Relaxed surfaces of PtNi2Sn4 (C2/m)

Miller indices refer to the conventional cell with roughly a = 12.4 Å, b = 4.1 Å, c = 5.3 Å, beta = 104.5°. A slab's termination, or an adsorbate's site, needn't be the most stable one. Unless it was free, the lattice is the bulk crystal's, which may come from another functional.

A (311) slab (10 Ni, 5 Pt and 20 Sn atoms), relaxed in r2SCAN+rVV10:
35
Lattice="6.6809 0 0 2.5598 8.3743 0 0 0 25.1916" pbc="T T F"
Sn 5.221 7.46 7.288
Sn 5.861 0.304 7.788
Sn 4.023 2.721 8.038
Pt 1.62 1.372 8.059
Ni 5.103 5.117 8.12
Ni 7.349 6.355 8.164
Sn 7.163 3.724 8.454
Sn 2.86 5.452 9.17
Ni 2.44 2.949 10.225
Sn 5.86 6.495 10.219
Ni 4.871 3.957 10.327
Pt 8.335 7.617 10.322
Sn 1.519 0.379 10.509
Sn 4.516 1.466 11.043
Sn 6.97 3.204 11.63
Sn 3.269 4.265 12.369
Ni 6.575 0.699 12.598
Ni 2.36 1.732 12.594
Pt 5.748 5.403 12.596
Sn 8.226 6.54 12.822
Sn 4.526 7.602 13.562
Sn 4.419 0.966 14.149
Sn 0.736 2.053 14.682
Pt 3.161 3.188 14.87
Ni 6.625 6.849 14.865
Sn 5.635 4.311 14.972
Ni 9.055 7.857 14.967
Sn 1.954 5.353 16.022
Sn 4.332 7.081 16.738
Ni 4.146 4.451 17.028
Pt 0.634 1.059 17.132
Ni 6.392 5.688 17.072
Sn 7.473 8.085 17.153
Sn 3.074 2.127 17.403
Sn 6.274 3.346 17.904

A (11-1) slab (8 Ni, 4 Pt and 16 Sn atoms), relaxed in r2SCAN+rVV10:
28
Lattice="6.5309 0 0 2.5919 6.1576 0 0 0 26.3147" pbc="T T F"
Sn 3.731 2.558 7.225
Sn 3.996 5.781 7.527
Ni 5.73 3.948 8.124
Pt 1.371 2.196 8.375
Ni 3.472 0.382 8.824
Sn 8.033 4.829 8.933
Sn 5.543 1.811 9.511
Sn 4.939 4.762 10.397
Sn 2.474 1.854 10.764
Ni 4.455 0.075 11.224
Pt 2.568 4.446 11.499
Ni 4.749 2.605 11.945
Sn 6.762 0.861 12.351
Sn 6.782 4.082 12.709
Sn 3.671 0.835 13.606
Sn 3.69 4.056 13.964
Ni 5.703 2.312 14.37
Pt 1.353 0.471 14.816
Ni 5.998 4.841 15.09
Sn 1.447 3.062 15.551
Sn 5.514 0.154 15.918
Sn 4.909 3.106 16.804
Sn 2.419 0.087 17.381
Ni 6.98 4.535 17.491
Pt 2.55 2.72 17.94
Ni 4.722 0.969 18.191
Sn 2.517 5.293 18.788
Sn 6.721 2.359 19.09

A (20-1) slab (8 Ni, 4 Pt and 16 Sn atoms), relaxed in r2SCAN+rVV10:
28
Lattice="4.1249 0 0 2.0624 7.0127 0 0 0 31.8286" pbc="T T F"
Sn 4.125 7.009 7.27
Sn 2.062 4.446 8.389
Ni 4.125 0.01 8.848
Pt 4.125 2.814 9.139
Ni 4.125 5.58 9.681
Sn 2.062 1.272 9.968
Sn 2.062 6.011 11.256
Sn 4.125 3.807 11.598
Sn 2.062 1.569 12.849
Ni 2.062 4.222 13.247
Pt 4.125 0.004 13.689
Ni 4.125 2.787 14.072
Sn 4.125 5.447 14.483
Sn 2.062 3.247 15.7
Sn 4.125 1.028 16.129
Sn 4.125 5.84 17.345
Ni 2.062 1.488 17.756
Pt 2.062 4.271 18.14
Ni 4.125 0.053 18.581
Sn 4.125 2.705 18.98
Sn 2.062 0.468 20.23
Sn 2.062 5.276 20.573
Sn 4.125 3.003 21.861
Ni 4.125 5.708 22.148
Pt 2.062 1.461 22.689
Ni 2.062 4.265 22.981
Sn 2.062 6.841 23.439
Sn 4.125 4.278 24.559

A (110) slab (8 Ni, 4 Pt and 16 Sn atoms), relaxed in r2SCAN+rVV10:
28
Lattice="5.2555 0 0 -1.6022 6.3313 0 0 0 29.2815" pbc="T T F"
Sn 1.581 0.258 7.224
Sn 0.015 2.907 7.946
Ni 2.652 2.51 8.12
Pt 3.751 4.921 8.756
Sn 3.769 0.606 9.422
Ni 1.104 1.098 9.734
Sn 2.169 3.447 10.43
Sn -0.087 5.164 11.017
Ni 2.605 1.155 11.848
Sn -0.054 1.609 11.989
Pt 3.659 3.655 12.688
Sn 2.107 5.67 13.401
Ni -0.527 6.135 13.543
Sn 2.154 2.105 14.337
Sn -0.103 3.839 14.944
Ni 0.976 6.141 15.739
Sn -0.056 0.274 15.881
Pt 3.647 2.289 16.594
Sn 2.105 4.335 17.292
Ni -0.554 4.789 17.434
Sn 2.138 0.78 18.264
Sn -0.118 2.497 18.851
Ni 0.948 4.846 19.547
Sn 3.537 5.338 19.86
Pt 3.556 1.023 20.526
Ni -0.601 3.434 21.162
Sn 2.036 3.037 21.335
Sn 0.47 5.687 22.058

A (510) slab (10 Ni, 5 Pt and 20 Sn atoms), relaxed in r2SCAN+rVV10:
35
Lattice="5.2555 0 0 -1.6022 11.9237 0 0 0 23.0461" pbc="T T F"
Sn 1.99 5.977 7.067
Sn -0.218 3.53 7.159
Ni 0.899 8.35 7.401
Sn 3.6 8.499 7.479
Sn 0.684 10.949 7.465
Pt 3.68 1.242 7.591
Ni -0.601 6.095 7.591
Sn 2.028 2.344 9.23
Sn 3.646 11.782 9.19
Ni 0.934 4.733 9.298
Pt 2.078 9.589 9.431
Sn 3.561 4.959 9.609
Ni 4.692 2.605 9.739
Sn 0.561 7.329 9.703
Sn 3.562 8.242 11.233
Ni 0.944 1.142 11.331
Sn 0.526 10.66 11.295
Pt 2.051 6.01 11.523
Ni 3.158 10.878 11.716
Sn 3.576 1.36 11.751
Sn 0.54 3.778 11.813
Sn 3.541 4.692 13.344
Ni -0.59 9.416 13.307
Sn 0.541 7.061 13.437
Pt 2.024 2.431 13.615
Ni 3.168 7.288 13.748
Sn 2.074 9.677 13.816
Sn 0.456 0.239 13.856
Ni -0.553 5.926 15.455
Pt 0.422 10.778 15.455
Sn 3.418 1.072 15.581
Sn 0.502 3.521 15.567
Ni 3.203 3.67 15.645
Sn -0.936 8.491 15.887
Sn 2.112 6.044 15.979

A (31-2) slab (10 Ni, 5 Pt and 20 Sn atoms), relaxed in r2SCAN+rVV10:
35
Lattice="7.3097 0 0 2.3555 8.4341 0 0 0 23.083" pbc="T T F"
Sn 6.772 0.204 7.069
Sn 6.977 5.092 7.147
Ni 1.986 0.856 7.481
Pt 4.682 1.815 7.476
Sn 2.504 3.379 7.456
Sn 4.524 6.73 7.453
Ni 7.337 2.616 7.578
Sn 3.709 0.18 9.255
Sn 5.591 3.414 9.344
Pt 3.499 5.11 9.317
Sn 8.711 6.85 9.413
Ni 8.174 4.239 9.462
Ni 6.189 5.983 9.588
Sn 0.953 1.566 9.693
Sn 2.552 3.548 11.309
Sn 4.407 6.687 11.363
Pt 0 0 11.541
Ni 7.013 7.573 11.488
Ni 2.652 0.861 11.595
Sn 5.258 1.747 11.72
Sn 7.114 4.886 11.774
Sn 8.713 6.868 13.39
Ni 3.476 2.451 13.495
Ni 1.491 4.195 13.621
Sn 0.954 1.584 13.67
Sn 4.074 5.02 13.739
Pt 6.166 3.325 13.766
Sn 5.956 8.254 13.828
Ni 2.329 5.818 15.505
Sn 5.141 1.704 15.63
Sn 7.161 5.055 15.627
Pt 4.983 6.619 15.607
Ni 7.68 7.578 15.602
Sn 2.689 3.342 15.936
Sn 2.893 8.23 16.014

A (001) slab (6 Ni, 3 Pt and 12 Sn atoms), relaxed in r2SCAN+rVV10:
21
Lattice="4.1249 0 0 2.0624 6.1967 0 0 0 27.8695" pbc="T T F"
Sn 2.062 1.942 7.148
Ni 4.125 3.539 7.416
Sn 2.062 5.057 7.799
Pt 4.125 1.305 8.835
Sn 4.125 3.816 9.862
Sn 2.062 0.83 10.51
Ni 2.062 5.3 10.562
Sn 2.062 3.196 12.241
Ni 4.125 4.965 12.232
Sn 4.125 0.237 12.983
Pt 4.125 2.718 13.935
Sn 4.125 5.198 14.886
Ni 4.125 0.47 15.637
Sn 2.062 2.239 15.628
Ni 2.062 0.135 17.307
Sn 2.062 4.606 17.359
Sn 4.125 1.619 18.007
Pt 4.125 4.13 19.035
Sn 2.062 0.379 20.071
Ni 4.125 1.896 20.453
Sn 2.062 3.494 20.721

A (71-2) slab (14 Ni, 7 Pt and 28 Sn atoms), relaxed in r2SCAN+rVV10:
49
Lattice="9.3521 0 0 3.4051 9.1697 0 0 0 25.2616" pbc="T T F"
Sn 7.371 6.433 7.316
Sn 3.475 0.431 7.737
Ni 5.275 5.185 8.118
Pt 9.892 6.709 8.237
Sn 6.769 0.117 8.625
Sn 3.628 3.306 8.57
Ni 5.415 7.71 8.601
Sn 3.135 6.57 8.681
Sn 6.727 3.189 8.881
Ni 7.886 7.898 9.567
Pt 12.735 9.154 9.622
Ni 4.823 1.272 9.93
Sn 9.47 2.677 10.012
Sn 6.268 5.987 10.26
Sn 2.484 0.088 10.64
Sn 9.247 5.844 10.583
Ni 7.237 1.377 10.967
Pt 2.677 2.763 11.005
Ni 7.545 3.964 11.422
Sn 2.945 5.43 11.5
Sn 8.95 8.664 11.772
Sn 5.241 2.784 11.981
Sn 11.954 8.568 12.058
Ni 9.988 4.115 12.369
Pt 5.458 5.395 12.631
Ni 10.28 6.675 12.893
Sn 8.314 2.223 13.204
Sn 5.675 8.007 13.281
Sn 1.967 2.127 13.49
Sn 7.971 5.361 13.761
Ni 3.371 6.827 13.84
Ni 0.274 0.244 14.294
Pt 8.239 8.028 14.257
Sn 5.027 1.533 14.622
Sn 11.021 4.947 14.679
Sn 4.648 4.804 15.001
Sn 10.798 8.113 15.25
Ni 2.688 0.349 15.331
Pt 7.533 1.637 15.64
Ni 3.03 2.893 15.694
Sn 4.189 7.602 16.381
Sn 0.742 1.504 16.637
Sn 7.782 4.221 16.58
Ni 5.501 3.081 16.66
Sn 7.288 7.485 16.692
Pt 10.376 4.081 17.025
Ni 5.641 5.606 17.143
Sn 4.036 1.19 17.525
Sn 3.545 4.358 17.946

A (71-1) slab (14 Ni, 7 Pt and 28 Sn atoms), relaxed in r2SCAN+rVV10:
49
Lattice="6.6809 0 0 3.1878 11.9716 0 0 0 25.8305" pbc="T T F"
Sn 5.819 3.786 7.263
Sn 5.997 7.136 7.639
Ni 1.127 2.565 8.201
Pt 5.682 9.758 8.234
Sn 2.396 0.397 8.346
Ni 7.61 5.235 8.466
Sn 3.146 3.843 8.726
Sn 2.922 6.932 8.654
Sn 3.196 9.972 9.12
Ni 5.099 5.389 9.419
Pt 6.723 0.687 9.713
Ni 4.945 7.925 10.098
Sn 6.61 3.342 10.227
Sn 6.989 9.626 10.44
Sn 7.141 6.597 10.566
Sn 4.172 0.841 10.687
Ni 2.498 8.247 11.065
Pt 4.161 3.517 11.245
Ni 9.025 10.844 11.592
Sn 4.055 6.17 11.765
Sn 1.255 0.451 12.026
Sn 4.518 9.404 12.212
Sn 1.719 3.683 12.401
Ni 6.601 11.036 12.678
Pt 8.281 6.351 12.915
Ni 3.281 1.667 13.153
Sn 8.163 9.02 13.429
Sn 5.364 3.299 13.619
Sn 5.439 0.28 13.805
Sn 5.826 6.533 14.066
Ni 0.857 1.859 14.238
Pt 5.721 9.186 14.585
Ni 7.384 4.455 14.765
Sn 5.71 11.862 15.143
Sn 2.741 6.105 15.265
Sn 2.893 3.077 15.391
Sn 3.272 9.361 15.604
Ni 4.936 4.778 15.733
Pt 6.652 0.044 16.117
Ni 4.783 7.314 16.411
Sn 6.686 2.731 16.711
Sn 6.736 8.86 17.104
Sn 6.96 5.771 17.177
Ni 2.272 7.468 17.365
Sn 4.298 0.334 17.485
Pt 4.199 2.945 17.597
Ni 8.754 10.138 17.629
Sn 3.884 5.567 18.191
Sn 4.063 8.917 18.567

A (112) slab (12 Ni, 6 Pt and 24 Sn atoms), relaxed in r2SCAN+rVV10:
42
Lattice="6.5309 0 0 -1.316 9.6926 0 0 0 25.5222" pbc="T T F"
Sn 2.581 9.003 7.141
Sn -0.416 7.991 7.27
Ni 0.841 3.099 7.706
Pt 3.851 6.76 7.766
Sn 1.465 5.602 7.897
Sn 5.14 4.365 7.989
Ni 1.836 0.572 8.079
Sn 2.907 2.749 9.109
Sn 6.237 1.395 9.158
Ni -0.495 6.376 9.539
Pt 3.935 0.286 9.711
Ni 0.525 3.99 9.968
Sn 0.258 8.799 10.149
Sn 3.736 7.588 10.257
Sn 4.98 4.797 11.297
Sn 1.497 6.057 11.272
Ni 6.051 0.008 11.534
Pt 2.65 3.616 11.676
Sn 0.288 2.444 12.043
Ni -0.817 7.263 12.02
Sn 3.766 1.226 12.234
Sn 0.204 9.395 13.288
Ni 4.787 3.358 13.502
Sn 3.682 8.176 13.479
Pt 1.32 7.004 13.846
Ni 5.766 0.92 13.988
Sn 5.521 5.824 14.226
Sn 2.473 4.564 14.251
Sn 0.234 3.032 15.265
Sn 3.712 1.821 15.373
Ni 3.445 6.631 15.554
Pt 1.351 0.642 15.811
Ni 4.465 4.245 15.983
Sn 1.063 7.872 16.414
Sn 4.264 9.226 16.364
Ni 3.45 0.356 17.444
Sn 5.361 6.256 17.533
Sn 2.505 5.018 17.625
Pt 0.119 3.86 17.756
Ni 3.129 7.522 17.817
Sn 4.386 2.63 18.252
Sn 1.389 1.618 18.381

A (51-1) slab (10 Ni, 5 Pt and 20 Sn atoms), relaxed in r2SCAN+rVV10:
35
Lattice="6.6809 0 0 -0.9463 9.3041 0 0 0 24.5063" pbc="T T F"
Sn 1.774 4.258 7.285
Sn 5.474 0.833 7.838
Ni 3.38 2.302 7.765
Sn 5.43 3.846 8.19
Pt 1.486 6.734 8.292
Sn 2.404 0.052 8.587
Ni 0.888 2.194 8.663
Sn 5.69 6.682 9.147
Ni 0.77 4.568 9.839
Sn 2.929 3.135 10.056
Pt -0.934 9.271 10.056
Sn 2.811 6.135 10.425
Ni 5.003 4.67 10.79
Sn -0.115 2.484 11.085
Sn 3.227 9.267 11.142
Ni 4.877 7.13 11.703
Sn 0.345 5.615 12.18
Pt 4.134 2.484 12.253
Sn 0.296 8.657 12.326
Ni 2.445 7.142 12.803
Sn 1.703 2.485 13.421
Sn 4.095 5.005 13.364
Ni 3.265 0.298 13.716
Sn 4.511 8.138 14.082
Sn 5.339 1.833 14.45
Pt 1.575 5.001 14.451
Ni 0.817 0.4 14.668
Sn 1.632 7.59 15.359
Ni 0.699 2.774 15.843
Sn 5.864 4.916 15.919
Pt 5.836 7.539 16.214
Sn 2.839 1.122 16.316
Ni 4.888 2.666 16.741
Sn 2.794 4.135 16.668
Sn 6.494 0.711 17.222

A (100) slab (6 Ni, 3 Pt and 12 Sn atoms), relaxed in r2SCAN+rVV10 with the first 10 atoms held:
21
Lattice="4.1249 0 0 0 5.2555 0 0 0 31.0098" pbc="T T F"
Sn 0 5.156 11.898
Sn 2.062 2.104 13.126
Ni 2.062 4.73 13.602
Ni 0 0.975 14.343
Sn 0 3.601 14.82
Sn 2.062 0.548 16.048
Pt 0 2.051 16.966
Sn 2.062 3.554 17.884
Sn 0 0.502 19.112
Ni 0 3.128 19.588
Sn 0 3.484 7.168
Ni 0 0.972 7.817
Ni 2.062 2.467 8.463
Sn 2.062 5.108 8.69
Sn 0 2.144 10.121
Pt 2.062 3.654 10.968
Ni 2.062 4.625 20.328
Sn 2.062 2.027 20.792
Sn 0 4.125 22.11
Pt 2.062 0.503 22.866
Sn 0 1.773 23.913
